Relaxed crystal structures

Ni5As3 (C2/c), relaxed in r2SCAN:
{"group": "C2/c", "cell": {"a": 11.267, "b": 6.431, "c": 7.533, "beta": 129.23}, "sites": [["Ni", "4c", 0.25, 0.25, 0], ["Ni", "8f", 0.0661, 0.2902, 0.0882], ["Ni", "8f", 0.2029, 0.3934, 0.5418], ["As", "4e", 0, 0.5802, 0.25], ["As", "8f", 0.1642, 0.0575, 0.6065]]}

Ni5Te3 (Pmmn), relaxed in r2SCAN:
{"group": "Pmmn", "origin": 2, "cell": {"a": 11.427, "b": 3.826, "c": 5.976}, "sites": [["Ni", "2a", 0.25, 0.25, -0.0105], ["Ni", "4f", 0.5866, 0.25, 0.0039], ["Ni", "4f", 0.0765, 0.25, 0.2869], ["Te", "2b", 0.25, 0.75, 0.2787], ["Te", "4f", 0.0819, 0.25, 0.7153]]}

Ni5Pt3 (P2/m), relaxed in r2SCAN:
{"group": "P2/m", "cell": {"a": 4.444, "b": 2.672, "c": 8.703, "beta": 102.51}, "sites": [["Ni", "1a", 0, 0, 0], ["Ni", "1e", 0.5, 0.5, 0], ["Ni", "1g", 0.5, 0, 0.5], ["Ni", "2m", 0.758, 0, 0.2392], ["Pt", "1f", 0, 0.5, 0.5], ["Pt", "2n", 0.2644, 0.5, 0.2426]]}

Ni5Pt3 (P3m1), relaxed in r2SCAN:
{"group": "P3m1", "cell": {"a": 5.254, "c": 12.72}, "sites": [["Ni", "1a", 0, 0, 0], ["Ni", "3d", 0.5071, 0.4929, 0.0035], ["Ni", "1c", "2/3", "1/3", 0.1692], ["Pt", "3d", 0.1671, 0.8329, 0.1651], ["Ni", "1b", "1/3", "2/3", 0.3517], ["Pt", "3d", 0.8321, 0.1679, 0.3506], ["Pt", "1a", 0, 0, 0.5276], ["Ni", "3d", 0.4959, 0.5041, 0.5207], ["Pt", "1c", "2/3", "1/3", 0.6836], ["Ni", "3d", 0.1686, 0.8314, 0.6833], ["Pt", "1b", "1/3", "2/3", 0.8457], ["Ni", "3d", 0.8369, 0.1631, 0.8459]]}

Ni5Pt3 (P3m1), relaxed in PBEsol:
{"group": "P3m1", "cell": {"a": 5.217, "c": 12.597}, "sites": [["Ni", "1a", 0, 0, 0], ["Ni", "3d", 0.5068, 0.4932, 0.0043], ["Ni", "1c", "2/3", "1/3", 0.1705], ["Pt", "3d", 0.1673, 0.8327, 0.1673], ["Ni", "1b", "1/3", "2/3", 0.3519], ["Pt", "3d", 0.832, 0.168, 0.3511], ["Pt", "1a", 0, 0, 0.5282], ["Ni", "3d", 0.4948, 0.5052, 0.5209], ["Pt", "1c", "2/3", "1/3", 0.6829], ["Ni", "3d", 0.1681, 0.8319, 0.6852], ["Pt", "1b", "1/3", "2/3", 0.8474], ["Ni", "3d", 0.8351, 0.1649, 0.8466]]}

Ni5Pt3 (R-3m), relaxed in r2SCAN:
{"group": "R-3m", "cell": {"a": 5.241, "c": 50.937}, "sites": [["Ni", "6c", 0, 0, 0.6898], ["Pt", "18h", 0.5013, 0.4987, 0.6896], ["Pt", "6c", 0, 0, 0.0672], ["Ni", "18h", 0.5059, 0.4941, 0.0651], ["Pt", "6c", 0, 0, 0.4386], ["Ni", "18h", 0.4984, 0.5016, 0.4395], ["Pt", "6c", 0, 0, 0.8131], ["Ni", "18h", 0.5008, 0.4992, 0.8131]]}

Ni5Pd3 (R-3m), relaxed in r2SCAN:
{"group": "R-3m", "cell": {"a": 5.231, "c": 25.18}, "sites": [["Ni", "6c", 0, 0, 0.3795], ["Pd", "18h", 0.4994, 0.5006, 0.379], ["Ni", "6c", 0, 0, 0.1301], ["Ni", "18h", 0.4967, 0.5033, 0.1286]]}

Ni5Pt3 (Cmmm), relaxed in r2SCAN:
{"group": "Cmmm", "cell": {"a": 7.197, "b": 7.467, "c": 3.736}, "sites": [["Ni", "2a", 0, 0, 0], ["Ni", "4e", 0.25, 0.25, 0], ["Ni", "4h", 0.2504, 0, 0.5], ["Pt", "2b", 0.5, 0, 0], ["Pt", "4j", 0, 0.2387, 0.5]]}

Ni5Pt3 (P4/mmm), relaxed in r2SCAN:
{"group": "P4/mmm", "cell": {"a": 3.749, "c": 7.138}, "sites": [["Pt", "1a", 0, 0, 0], ["Pt", "1c", 0.5, 0.5, 0], ["Ni", "4i", 0, 0.5, 0.2565], ["Pt", "1b", 0, 0, 0.5], ["Ni", "1d", 0.5, 0.5, 0.5]]}

Ni5Pt3 (Immm), relaxed in r2SCAN:
{"group": "Immm", "cell": {"a": 3.599, "b": 3.743, "c": 14.854}, "sites": [["Ni", "2a", 0, 0, 0], ["Ni", "4i", 0, 0, 0.2512], ["Ni", "4j", 0.5, 0, 0.3698], ["Pt", "2c", 0.5, 0.5, 0], ["Pt", "4j", 0.5, 0, 0.1304]]}
